Relaxed point defects in Y10RhAl3 (P63/mmc)

Each is one defect in a periodic cell, named by the atoms that it adds and removes. Nearby atoms may have rearranged, and its site needn't be the most stable one. Unless it was free, the lattice is the bulk crystal's, which may come from another functional.

One interstitial H atom (Al6HRh2Y20, net moment 1 μB), relaxed in r2SCAN with the lattice free:
29
Lattice="0 0 -9.5469 -4.8316 -8.3685 0 -4.8316 8.3685 0" pbc="T T T"
Y -4.779 -4.928 -9.002
Y -6.618 -1.744 -9.002
Y -2.941 -1.744 -9.002
Rh -4.779 -2.805 -7.184
Y -4.779 0.68 -7.175
Al -7.985 0.923 -7.182
Al -1.573 0.923 -7.182
Y -6.592 3.821 -7.175
Y -2.966 3.821 -7.175
Al -4.779 6.476 -7.182
Y -4.779 -4.93 -5.364
Y -6.619 -1.743 -5.364
Y -2.939 -1.743 -5.364
Y -9.611 -0.016 -4.753
Y -6.616 1.714 -4.207
Y -2.943 1.714 -4.207
Y -4.779 4.894 -4.207
H -4.779 -2.805 -3.759
Al -4.779 -6.412 -2.421
Y -6.593 -3.852 -2.39
Y -2.966 -3.852 -2.39
Al -7.903 -1.002 -2.421
Al -1.656 -1.002 -2.421
Y -4.779 -0.711 -2.39
Rh -4.779 2.774 -2.398
Y -6.61 1.717 -0.588
Y -2.948 1.717 -0.588
Y -4.779 4.888 -0.588
Y -9.611 -0.016 -0.083
